Relaxed structures: Cu6TaVTe8

One point defect at a time was put into Cu6TaVTe8: Cu vacancy (site 1 of 3); Te vacancy (next to 3 Cu and 1 Ta). The perfect cell has 32 atoms. Its lattice was held, and the atoms relaxed.

Cu6TaVTe8 (P-4m2), relaxed in r2SCAN+D3(BJ)-ATM:
{"group": "P-4m2", "cell": {"a": 8.318, "c": 5.879}, "sites": [["Cu", "1a", 0, 0, 0], ["Cu", "1b", 0.5, 0.5, 0], ["Cu", "4i", 0.2503, 0.2503, 0.5], ["Ta", "1c", 0.5, 0.5, 0.5], ["Te", "4j", 0, 0.251, 0.751], ["Te", "4k", 0.2395, 0.5, 0.2393], ["V", "1d", 0, 0, 0.5]]}

A neutral Cu vacancy (site 1 of 3) in Cu6TaVTe8 (P-4m2), 32-atom cell, relaxed in r2SCAN:
{"group": "I-42m", "cell": {"a": 11.867, "c": 11.863}, "sites": [["Cu", "2b", 0, 0, 0.5], ["Cu", "4c", 0, 0.5, 0], ["Cu", "16j", 0.002, 0.2486, 0.7489], ["Ta", "4d", 0, 0.5, 0.25], ["Te", "8i", 0.118, 0.118, 0.8753], ["Te", "8i", 0.1256, 0.1256, 0.3766], ["Te", "16j", 0.1277, 0.3696, 0.1216], ["V", "4e", 0, 0, 0.2542]]}

A neutral Cu vacancy (site 1 of 3) in Cu6TaVTe8 (P-4m2), 32-atom cell, relaxed in PBEsol:
{"group": "I-42m", "cell": {"a": 11.658, "c": 11.653}, "sites": [["Cu", "2b", 0, 0, 0.5], ["Cu", "4c", 0, 0.5, 0], ["Cu", "16j", 0.0022, 0.248, 0.7504], ["Ta", "4d", 0, 0.5, 0.25], ["Te", "8i", 0.1174, 0.1174, 0.8818], ["Te", "8i", 0.1279, 0.1279, 0.3783], ["Te", "16j", 0.1306, 0.3677, 0.1194], ["V", "4e", 0, 0, 0.2543]]}

A neutral Cu vacancy (site 1 of 3) in Cu6TaVTe8 (P-4m2), 32-atom cell, relaxed in r2SCAN+D3(BJ)-ATM:
{"group": "I-42m", "cell": {"a": 11.763, "c": 11.758}, "sites": [["Cu", "2b", 0, 0, 0.5], ["Cu", "4c", 0, 0.5, 0], ["Cu", "16j", 0.0022, 0.2485, 0.7497], ["Ta", "4d", 0, 0.5, 0.25], ["Te", "8i", 0.1183, 0.1183, 0.8785], ["Te", "8i", 0.1266, 0.1266, 0.3772], ["Te", "16j", 0.1292, 0.3687, 0.1204], ["V", "4e", 0, 0, 0.2535]]}

A neutral Te vacancy (next to 3 Cu and 1 Ta) in Cu6TaVTe8 (P-4m2), 32-atom cell, relaxed in r2SCAN:
31
Lattice="8.391 0 5.9317 0 8.391 5.9317 -8.391 0 5.9317" pbc="T T T"
Te -2.045 0.022 4.403
Te 2.144 0.002 4.453
Te 6.247 0.002 4.453
Te -2.016 4.162 4.487
Te 2.022 4.175 4.533
Cu 0.014 0.048 5.941
Cu 4.195 4.213 5.97
Te 4.195 2.013 7.36
Te 0.028 6.306 7.404
Te -8.11 2.081 7.498
Te -0.281 2.081 7.498
Cu 1.989 2.103 8.819
Cu 6.402 2.103 8.819
Cu -5.558 2.037 8.851
Cu -2.833 2.037 8.851
Ta 4.195 4.168 8.887
Cu -2.053 6.28 8.903
Cu 2.107 6.281 8.924
Cu 6.284 6.281 8.924
V 0.068 8.374 8.905
Ta -4.195 4.253 9.03
Te 2.045 0.022 10.335
Te 2.016 4.162 10.419
Te -2.022 4.175 10.465
Cu 4.195 4.385 11.717
Cu -0.014 0.048 11.872
Te -0.028 6.306 13.336
Te 4.195 6.341 13.324
Te -4.195 6.372 13.332
Cu 2.053 6.28 14.834
V -0.068 8.374 14.837

A neutral Te vacancy (next to 3 Cu and 1 Ta) in Cu6TaVTe8 (P-4m2), 32-atom cell, relaxed in PBEsol:
31
Lattice="8.2435 0 5.8266 0 8.2435 5.8266 -8.2435 0 5.8266" pbc="T T T"
V 0.055 0.001 2.891
Cu -1.97 2.09 2.887
Te 2.165 0.087 4.313
Te -2.028 0.015 4.358
Te 1.946 4.087 4.432
Te -2.01 4.065 4.552
Cu 0.064 0.046 5.802
Cu 4.122 4.104 5.863
Cu -4.122 3.838 6.13
Te 4.122 1.937 7.242
Te 0.043 6.163 7.241
Te -8.059 2.104 7.293
Te -0.185 2.104 7.293
Cu -5.686 2.123 8.506
Cu -2.558 2.123 8.506
V -0.055 0.001 8.717
Cu 1.97 2.09 8.714
Cu -2.023 6.186 8.717
Ta 4.122 4.084 8.789
Ta -4.122 4.233 8.815
Cu 2.07 6.151 8.816
Cu 6.173 6.151 8.816
Te -2.165 0.087 10.14
Te 2.028 0.015 10.185
Te -1.946 4.087 10.259
Te 2.01 4.065 10.379
Cu -0.064 0.046 11.628
Te 4.122 6.278 13.002
Te -0.043 6.163 13.067
Te -4.122 6.255 13.094
Cu 2.023 6.186 14.544

A neutral Te vacancy (next to 3 Cu and 1 Ta) in Cu6TaVTe8 (P-4m2), 32-atom cell, relaxed in r2SCAN+D3(BJ)-ATM:
31
Lattice="8.3179 0 5.8791 0 8.3179 5.8791 -8.3179 0 5.8791" pbc="T T T"
Te -2.043 0.024 4.377
Te 2.15 0.032 4.405
Te 6.168 0.032 4.405
Te -2 4.118 4.505
Te 1.989 4.129 4.485
Cu 0.025 0.05 5.88
Cu -4.159 4.157 5.897
Cu 4.159 4.173 5.917
Te 4.159 1.985 7.296
Te 0.034 6.235 7.327
Te -8.047 2.09 7.41
Te -0.27 2.09 7.41
Cu -5.55 2.041 8.677
Cu -2.768 2.041 8.677
Cu 1.97 2.1 8.753
Cu 6.348 2.1 8.753
Ta 4.159 4.132 8.837
Cu -2.04 6.231 8.815
V 0.066 8.308 8.82
Ta -4.159 4.234 8.919
Cu 2.089 6.22 8.868
Cu 6.229 6.22 8.868
Te 2.043 0.024 10.256
Te -1.989 4.129 10.364
Te 2 4.118 10.384
Cu -0.025 0.05 11.759
Te -0.034 6.235 13.206
Te -4.159 6.327 13.215
Te 4.159 6.311 13.166
Cu 2.04 6.231 14.694
V -0.066 8.308 14.699
